Relaxed surfaces of RhAl4F15 (R-3c)

Miller indices refer to the conventional cell with roughly a = 4.8 Å, c = 63.6 Å. A slab's termination, or an adsorbate's site, needn't be the most stable one. Unless it was free, the lattice is the bulk crystal's, which may come from another functional.

A (11-20) slab (24 Al, 90 F and 6 Rh atoms), relaxed in r2SCAN:
120
Lattice="8.3873 0 0 2.7958 21.3397 0 0 0 21.1406" pbc="T T F"
F 3.501 12.873 6.706
F 4.886 19.137 6.706
F 7.907 1.812 6.938
F 6.072 8.858 6.938
F 7.873 14.55 6.877
F 8.901 17.46 6.877
F 8.928 4.67 6.999
F 5.051 6 6.999
F 2.864 1.179 7.207
F 2.728 9.491 7.207
F 5.551 1.364 7.586
F 8.428 9.306 7.586
F 5.582 13.949 7.77
F 2.805 18.06 7.77
F 2.796 5.335 7.935
Rh 4.092 0.124 8.134
Rh 1.5 10.546 8.134
Al 4.251 12.804 8.172
Al 7.04 14.929 8.244
Al 9.734 17.08 8.244
Al 4.137 19.206 8.172
Al 7.02 2.219 8.263
Al 6.959 8.45 8.263
Al 1.384 4.287 8.359
Al 4.208 6.383 8.359
F 2.954 11.705 8.834
F 5.434 20.304 8.834
F 5.456 11.701 8.871
F 2.468 15.869 8.924
F 8.387 16.005 8.86
F 5.919 16.14 8.924
F 2.931 20.309 8.871
F 8.406 3.201 8.956
F 5.573 7.468 8.956
F 2.548 3.172 9.118
F 5.928 3.377 9.096
F 8.051 7.293 9.096
F 3.044 7.498 9.118
F 8.559 11.831 9.067
F 8.215 20.178 9.067
F 3.88 13.861 9.548
F 4.507 18.148 9.548
F 7.061 1.11 9.642
F 6.918 9.559 9.642
F 7.263 13.879 9.643
F 9.511 18.13 9.643
F 4.054 1.105 9.778
F 1.086 5.325 9.769
F 4.506 5.344 9.769
F 1.537 9.564 9.778
F 1.48 1.136 9.966
F 4.112 9.534 9.966
F 9.798 13.868 10.086
F 6.977 18.142 10.086
F 6.989 5.335 10.327
Al 8.406 12.815 10.535
Al 2.797 14.932 10.477
Al 5.59 17.077 10.477
Al 8.369 19.194 10.535
Rh 0 0 10.57
Al 2.814 2.145 10.605
Al 2.777 8.524 10.605
Rh 5.592 10.67 10.57
Al 5.593 4.262 10.663
Al 8.386 6.408 10.663
F 4.194 16.005 10.814
F 4.206 3.198 11.055
F 1.385 7.472 11.055
F 7.071 11.806 11.174
F 9.703 20.204 11.174
F 9.646 11.775 11.363
F 6.677 15.995 11.372
F 10.097 16.014 11.372
F 7.129 20.234 11.363
F 1.672 3.209 11.497
F 3.92 7.46 11.497
F 4.265 11.78 11.499
F 4.122 20.229 11.499
F 6.676 3.191 11.593
F 7.303 7.478 11.593
F 8.139 13.842 12.023
F 3.133 14.046 12.045
F 5.255 17.963 12.045
F 8.635 18.168 12.023
F 2.968 1.161 12.074
F 2.624 9.509 12.074
F 5.264 5.199 12.217
F 8.715 5.471 12.217
F 5.61 13.871 12.185
F 2.777 18.138 12.185
F 5.749 1.035 12.306
F 8.252 1.031 12.27
F 2.796 5.335 12.281
F 5.727 9.639 12.27
F 8.229 9.635 12.306
Al 6.975 14.957 12.781
Al 9.799 17.053 12.781
Al 1.449 4.259 12.896
Al 4.143 6.411 12.896
Al 4.224 12.889 12.878
Al 4.164 19.12 12.878
Al 7.047 2.134 12.969
Al 6.932 8.536 12.969
Rh 9.683 10.794 13.007
Rh 7.092 21.216 13.007
F 8.387 16.005 13.206
F 8.378 3.28 13.37
F 5.601 7.39 13.37
F 2.755 12.034 13.554
F 5.632 19.976 13.554
F 8.455 11.849 13.934
F 8.319 20.161 13.934
F 6.132 15.339 14.142
F 2.255 16.67 14.142
F 5.111 12.481 14.202
F 3.276 19.528 14.202
F 2.282 3.88 14.263
F 3.31 6.79 14.263
F 6.297 2.203 14.434
F 7.682 8.467 14.434

A (11-20) slab with CO added as an adsorbate (24 Al, 1 C, 90 F, 1 O and 6 Rh atoms), relaxed in r2SCAN with the first 65 atoms held:
122
Lattice="8.3873 0 0 2.7958 21.3397 0 0 0 21.1406" pbc="T T F"
F 3.501 12.873 5.456
F 4.886 19.137 5.456
F 7.873 14.55 5.627
F 8.901 17.46 5.627
F 7.907 1.812 5.688
F 8.928 4.67 5.749
F 5.051 6 5.749
F 6.072 8.858 5.688
F 2.864 1.179 5.957
F 2.728 9.491 5.957
F 5.551 1.364 6.336
F 8.428 9.306 6.336
F 5.582 13.949 6.52
F 2.805 18.06 6.52
F 2.796 5.335 6.685
Rh 4.092 0.124 6.884
Rh 1.5 10.546 6.884
Al 4.251 12.804 6.922
Al 4.137 19.206 6.922
Al 7.02 2.219 7.013
Al 6.959 8.45 7.013
Al 7.04 14.929 6.994
Al 9.734 17.08 6.994
Al 1.384 4.287 7.109
Al 4.208 6.383 7.109
F 2.954 11.705 7.584
F 5.456 11.701 7.621
F 8.387 16.005 7.61
F 2.931 20.309 7.621
F 5.434 20.304 7.584
F 8.406 3.201 7.706
F 5.573 7.468 7.706
F 2.468 15.869 7.674
F 5.919 16.14 7.674
F 5.928 3.377 7.846
F 8.051 7.293 7.846
F 8.559 11.831 7.817
F 8.215 20.178 7.817
F 2.548 3.172 7.868
F 3.044 7.498 7.868
F 3.88 13.861 8.298
F 4.507 18.148 8.298
F 7.061 1.11 8.392
F 6.918 9.559 8.392
F 7.263 13.879 8.393
F 9.511 18.13 8.393
F 4.054 1.105 8.528
F 1.086 5.325 8.519
F 4.506 5.344 8.519
F 1.537 9.564 8.528
F 1.48 1.136 8.716
F 4.112 9.534 8.716
F 9.798 13.868 8.836
F 6.977 18.142 8.836
F 6.989 5.335 9.077
Al 2.797 14.932 9.227
Al 5.59 17.077 9.227
Rh 0 0 9.32
Rh 5.592 10.67 9.32
Al 8.406 12.815 9.285
Al 8.369 19.194 9.285
Al 2.814 2.145 9.355
Al 5.593 4.262 9.413
Al 8.386 6.408 9.413
Al 2.777 8.524 9.355
F 4.194 16.002 9.564
F 4.206 3.199 9.812
F 1.385 7.473 9.804
F 7.072 11.803 9.925
F 9.729 20.192 9.928
F 9.647 11.775 10.113
F 6.676 15.991 10.126
F 10.098 16 10.13
F 1.662 3.22 10.217
F 4.263 11.778 10.245
F 4.123 20.226 10.243
F 7.206 20.211 10.155
F 3.918 7.464 10.258
F 7.304 7.477 10.348
F 6.677 3.194 10.355
F 2.943 1.169 10.83
F 2.623 9.507 10.825
F 8.139 13.836 10.774
F 3.135 14.043 10.796
F 5.253 17.955 10.8
F 8.652 18.142 10.766
F 5.611 13.867 10.932
F 2.786 18.117 10.933
F 8.236 1.034 11.026
F 5.268 5.199 10.968
F 2.796 5.35 11.026
F 8.726 5.469 10.967
F 5.728 9.64 11.021
F 8.23 9.638 11.064
F 5.719 1.075 11.153
Al 6.977 14.954 11.532
Al 9.799 17.042 11.534
Al 1.474 4.252 11.625
Al 4.23 12.887 11.624
Al 4.152 19.113 11.614
Al 7.064 2.154 11.738
Al 4.154 6.409 11.651
Al 6.936 8.54 11.72
Rh 9.687 10.798 11.76
Rh 7.046 21.278 11.866
F 8.389 15.991 11.967
F 8.405 3.296 12.124
F 5.599 7.399 12.124
F 2.761 12.032 12.307
F 5.618 19.961 12.308
F 8.466 11.852 12.695
F 8.3 20.13 12.67
F 2.372 3.758 12.922
F 5.122 12.457 12.939
F 6.132 15.318 12.897
F 2.25 16.676 12.903
F 3.255 19.549 12.927
F 3.344 6.714 13.05
F 6.377 2.261 13.237
F 7.684 8.456 13.186
C 4.025 0.85 13.454
O 3.848 1.334 14.455
